Relaxed structures: I-42d CdSiAs2(110) on R-3m RbSmSe2(10-11)

3 cells of CdSiAs2(110) on 4 of RbSmSe2(10-11), with [1-10] along [01-1-1]; the film is strained by +1.6% and −1.0% in the plane and −0.2% along its normal. The learned potential PET-MAD placed the film on the substrate, for up to three pairs of terminations. DFT then relaxed up to 6 Å on each side of the interface, with the rest of the substrate held and the rest of the film rigid, and the same atoms of each slab alone.

The interface (66 As, 33 Cd, 20 Rb, 40 Se, 33 Si and 20 Sm atoms), relaxed in r2SCAN+rVV10:
212
Lattice="-2.1445 8.0051 0 -15.0114 -8.0051 0 0 0 56" pbc="T T F"
Rb -10.751 -2.532 7.417
Rb -4.317 5.473 7.417
Se -8.606 -0.198 8.404
Se -12.836 -0.142 8.378
Se -4.258 -0.142 8.378
Se -2.172 7.807 8.404
Sm -12.882 -6.826 9.515
Sm -6.449 1.179 9.515
Sm -10.707 1.239 9.56
Sm -2.13 1.239 9.56
Se -14.995 -4.954 10.309
Se -10.741 -4.895 10.262
Se -8.562 3.051 10.309
Se -4.308 3.11 10.262
Rb -12.923 -2.368 11.029
Rb -8.521 -2.386 11.044
Rb -6.49 5.637 11.029
Rb -2.088 5.619 11.044
Se -15.003 0.217 12.101
Se -10.73 0.212 12.113
Se -6.425 0.217 12.101
Se -2.152 0.212 12.113
Sm -15.011 -6.013 12.954
Sm -12.867 1.992 12.954
Sm -8.578 1.992 12.954
Sm -4.289 1.992 12.954
Se -12.867 -4.249 13.931
Se -8.578 -4.249 13.931
Se -6.434 3.756 13.931
Se -2.144 3.756 13.931
Rb -15.011 -1.723 14.789
Rb -10.723 -1.723 14.789
Rb -6.434 -1.723 14.789
Rb -4.289 6.282 14.789
Se -15.011 -7.203 15.647
Se -12.867 0.802 15.647
Se -8.578 0.802 15.647
Se -4.289 0.802 15.647
Sm -12.867 -5.439 16.624
Sm -10.723 2.566 16.624
Sm -6.433 2.566 16.624
Sm -2.144 2.566 16.624
Se -15.011 -3.674 17.601
Se -10.723 -3.674 17.601
Se -8.578 4.331 17.601
Se -4.289 4.331 17.601
Rb -12.867 -1.149 18.459
Rb -8.578 -1.149 18.459
Rb -4.289 -1.149 18.459
Rb -2.144 6.856 18.459
Se -12.867 -6.629 19.317
Se -10.723 1.377 19.317
Se -6.433 1.377 19.317
Se -2.144 1.377 19.317
Sm -4.297 3.1 20.218
Sm -14.961 -4.897 20.278
Sm -8.618 3.127 20.267
Sm -10.728 -4.884 20.358
Se -6.443 4.908 21.09
Se -2.095 4.872 21.149
Se -12.849 -3.091 21.334
Se -8.625 -3.1 21.31
Rb -2.085 -0.579 21.989
Rb -6.57 -0.536 22.056
Rb -14.93 -0.631 22.258
Rb -10.75 -0.492 22.376
Se -14.915 -6.134 22.941
Se -4.352 1.809 22.86
Se -8.626 1.993 22.952
Se -12.857 2.045 23.112
Sm -2.205 3.594 23.65
Sm -6.445 3.775 23.646
Sm -12.882 -4.237 24.029
Sm -8.452 -4.181 23.97
Se -4.248 5.323 24.414
Se -6.286 -2.493 24.599
Se -15.272 -3.041 25.112
Se -10.632 -2.378 25.123
Rb -4.157 -0.24 25.529
Rb -16.029 0.133 25.777
As -8.09 0.491 26.746
As -12.342 -4.918 26.977
As -3.827 5.913 27.149
Si -11.464 -2.789 27.266
As -13.255 -1.2 27.401
As -9.224 3.903 27.412
Cd -1.734 4.309 27.413
Cd -6.616 -1.518 27.596
As -2.397 1.63 27.567
Cd -12.701 1.361 27.714
Si -7.503 2.352 27.859
Si -1.105 -0.234 28.289
As -9.99 -2.443 29.131
As -5.729 2.998 29.221
Cd -9.127 0.057 29.265
As -16.237 0.302 29.331
Cd -13.405 -5.16 29.368
Si -14.463 -1.288 29.443
Si -3.902 1.467 29.378
Si -8.22 -3.993 29.46
As -4.836 -0.74 29.512
Cd -4.992 5.562 29.523
As -15.372 -3.45 29.622
As -11.1 1.809 29.703
As -6.864 -3.436 31.33
As -2.594 1.868 31.335
As -13.23 -0.839 31.397
Cd -11.277 -2.592 31.464
Si -6.009 -1.242 31.509
Cd -0.612 0.11 31.52
Cd -7.092 2.766 31.535
Si -1.698 4.049 31.514
As -7.855 0.236 31.634
Si -12.439 1.351 31.564
As -12.084 -5.105 31.674
As -3.518 5.572 31.694
As -15.335 -3.771 33.431
As -4.612 -1.103 33.431
As -11.046 1.566 33.431
Si -13.496 -5.262 33.588
Cd -8.128 -3.929 33.589
Cd -14.561 -1.26 33.589
Si -9.207 0.075 33.588
Cd -3.839 1.408 33.589
Si -4.918 5.412 33.588
As -14.332 -7.454 33.765
As -10.043 -2.117 33.765
As -5.754 3.22 33.765
As -12.19 -4.783 35.501
As -7.901 0.554 35.501
As -3.612 5.891 35.501
Si -11.35 -2.593 35.676
Cd -5.987 -1.258 35.682
Si -0.627 0.076 35.676
Cd -12.42 1.411 35.682
Si -7.061 2.744 35.676
Cd -1.698 4.079 35.682
As -13.187 -1.101 35.837
As -2.464 1.567 35.837
As -8.898 4.236 35.837
As -9.974 -2.437 37.592
As -16.407 0.231 37.592
As -5.685 2.9 37.592
Si -8.135 -3.927 37.749
Si -14.568 -1.259 37.749
Si -3.846 1.409 37.749
Cd -13.489 -5.263 37.75
Cd -9.2 0.074 37.75
Cd -4.911 5.41 37.75
As -15.404 -3.451 37.927
As -4.681 -0.783 37.927
As -11.115 1.886 37.927
As -6.829 -3.449 39.663
As -13.262 -0.78 39.663
As -2.54 1.888 39.663
Cd -11.348 -2.592 39.844
Si -5.989 -1.259 39.837
Cd -0.626 0.077 39.844
Si -12.422 1.41 39.837
Cd -7.059 2.745 39.844
Si -1.7 4.078 39.837
As -12.114 -5.104 39.999
As -7.825 0.233 39.999
As -3.536 5.57 39.999
As -15.335 -3.771 41.754
As -4.612 -1.103 41.754
As -11.046 1.566 41.754
Si -13.496 -5.262 41.911
Cd -8.128 -3.929 41.911
Cd -14.561 -1.26 41.911
Si -9.207 0.075 41.911
Cd -3.839 1.408 41.911
Si -4.918 5.412 41.911
As -14.332 -7.454 42.088
As -10.043 -2.117 42.088
As -5.754 3.22 42.088
As -12.198 -4.788 43.844
As -7.909 0.548 43.844
As -3.62 5.885 43.844
Si -11.368 -2.584 43.976
Cd -5.991 -1.28 43.985
Si -0.646 0.084 43.976
Cd -12.424 1.389 43.985
Si -7.079 2.753 43.976
Cd -1.702 4.057 43.985
As -13.221 -1.114 44.164
As -2.498 1.554 44.164
As -8.932 4.223 44.164
As -9.964 -2.408 45.855
As -16.398 0.261 45.855
As -5.675 2.929 45.855
Si -8.178 -3.957 46.102
Si -14.611 -1.288 46.102
Si -3.889 1.38 46.102
Cd -13.394 -5.273 46.188
Cd -9.105 0.064 46.188
Cd -4.816 5.401 46.188
As -15.417 -3.517 46.27
As -4.694 -0.848 46.27
As -11.128 1.82 46.27
Cd -11.742 -2.712 47.74
Si -6.506 -1.195 47.698
Cd -1.02 -0.043 47.74
Si -12.94 1.473 47.698
Cd -7.453 2.625 47.74
Si -2.217 4.142 47.698
As -7.114 -3.428 48.142
As -13.547 -0.76 48.142
As -2.825 1.909 48.142
As -12.254 -5.118 48.639
As -7.965 0.219 48.639
As -3.676 5.556 48.639

The strained slab of I-42d CdSiAs2(110) alone (66 As, 33 Cd and 33 Si atoms), relaxed in r2SCAN+rVV10:
132
Lattice="-2.1445 8.0051 0 -15.0114 -8.0051 0 0 0 35.84" pbc="T T F"
As -12.366 -4.838 7.025
As -8.077 0.498 7.025
As -3.788 5.835 7.025
As -13.403 -1.279 7.544
As -2.681 1.389 7.544
As -9.114 4.058 7.544
Cd -6.433 -1.339 7.912
Cd -12.867 1.329 7.912
Cd -2.144 3.997 7.912
Si -11.768 -2.923 8.029
Si -1.045 -0.256 8.029
Si -7.479 2.414 8.029
As -9.978 -2.39 9.424
As -16.411 0.279 9.424
As -5.689 2.947 9.424
Cd -13.43 -5.195 9.488
Cd -9.141 0.142 9.488
Cd -4.852 5.479 9.487
Si -8.179 -3.956 9.573
Si -14.613 -1.288 9.573
Si -3.89 1.381 9.573
As -15.426 -3.49 9.81
As -4.703 -0.821 9.81
As -11.137 1.847 9.81
As -6.882 -3.471 11.511
As -13.316 -0.803 11.51
As -2.594 1.866 11.51
Cd -11.372 -2.574 11.704
Si -6.01 -1.292 11.711
Cd -0.649 0.095 11.704
Si -12.443 1.376 11.711
Cd -7.083 2.763 11.704
Si -1.721 4.045 11.711
As -12.124 -5.112 11.827
As -7.835 0.224 11.827
As -3.546 5.561 11.826
As -15.345 -3.785 13.605
As -4.622 -1.116 13.605
As -11.056 1.552 13.605
Si -13.506 -5.275 13.762
Cd -8.138 -3.942 13.762
Cd -14.571 -1.274 13.762
Si -9.217 0.062 13.762
Cd -3.849 1.394 13.762
Si -4.928 5.398 13.762
As -14.342 -7.467 13.939
As -10.053 -2.13 13.939
As -5.764 3.207 13.939
As -12.2 -4.796 15.675
As -7.911 0.541 15.675
As -3.622 5.877 15.675
Si -11.36 -2.606 15.85
Si -0.638 0.062 15.85
Si -7.071 2.731 15.85
Cd -5.997 -1.271 15.856
Cd -12.431 1.397 15.856
Cd -1.708 4.066 15.856
As -13.197 -1.115 16.011
As -2.474 1.554 16.011
As -8.908 4.222 16.011
As -9.984 -2.451 17.766
As -16.417 0.218 17.766
As -5.695 2.886 17.766
Cd -13.499 -5.276 17.924
Si -8.145 -3.941 17.923
Si -14.578 -1.273 17.923
Cd -9.21 0.06 17.924
Si -3.856 1.396 17.923
Cd -4.921 5.397 17.924
As -15.414 -3.464 18.101
As -4.692 -0.796 18.101
As -11.125 1.872 18.101
As -6.839 -3.462 19.837
As -13.273 -0.794 19.837
As -2.55 1.875 19.837
Cd -11.358 -2.605 20.018
Si -5.999 -1.272 20.011
Cd -0.636 0.063 20.018
Si -12.432 1.396 20.011
Cd -7.069 2.732 20.018
Si -1.71 4.065 20.011
As -12.125 -5.117 20.173
As -7.836 0.219 20.173
As -3.547 5.556 20.173
As -15.345 -3.785 21.927
As -4.622 -1.116 21.927
As -11.056 1.552 21.927
Si -13.506 -5.275 22.085
Cd -8.138 -3.942 22.085
Cd -14.571 -1.274 22.085
Si -9.217 0.062 22.085
Cd -3.849 1.394 22.085
Si -4.928 5.398 22.085
As -14.342 -7.467 22.262
As -10.053 -2.13 22.262
As -5.764 3.207 22.262
As -12.208 -4.802 24.018
As -7.919 0.535 24.018
As -3.63 5.872 24.018
Si -11.378 -2.598 24.15
Si -0.656 0.071 24.15
Si -7.09 2.739 24.15
Cd -6.001 -1.293 24.159
Cd -12.435 1.375 24.159
Cd -1.712 4.043 24.159
As -13.231 -1.127 24.338
As -2.509 1.541 24.338
As -8.942 4.209 24.338
As -9.974 -2.421 26.029
As -16.408 0.247 26.029
As -5.685 2.916 26.029
Si -8.188 -3.97 26.276
Si -14.621 -1.302 26.276
Si -3.899 1.367 26.276
Cd -13.404 -5.286 26.362
As -15.427 -3.53 26.444
As -4.704 -0.862 26.444
Cd -9.115 0.05 26.362
As -11.138 1.807 26.444
Cd -4.826 5.387 26.362
Cd -11.752 -2.725 27.914
Si -6.516 -1.209 27.872
Cd -1.03 -0.057 27.914
Si -12.95 1.46 27.872
Cd -7.463 2.611 27.914
Si -2.227 4.128 27.872
As -7.124 -3.442 28.316
As -13.557 -0.773 28.316
As -2.835 1.895 28.316
As -12.264 -5.131 28.813
As -7.975 0.205 28.813
As -3.686 5.542 28.813
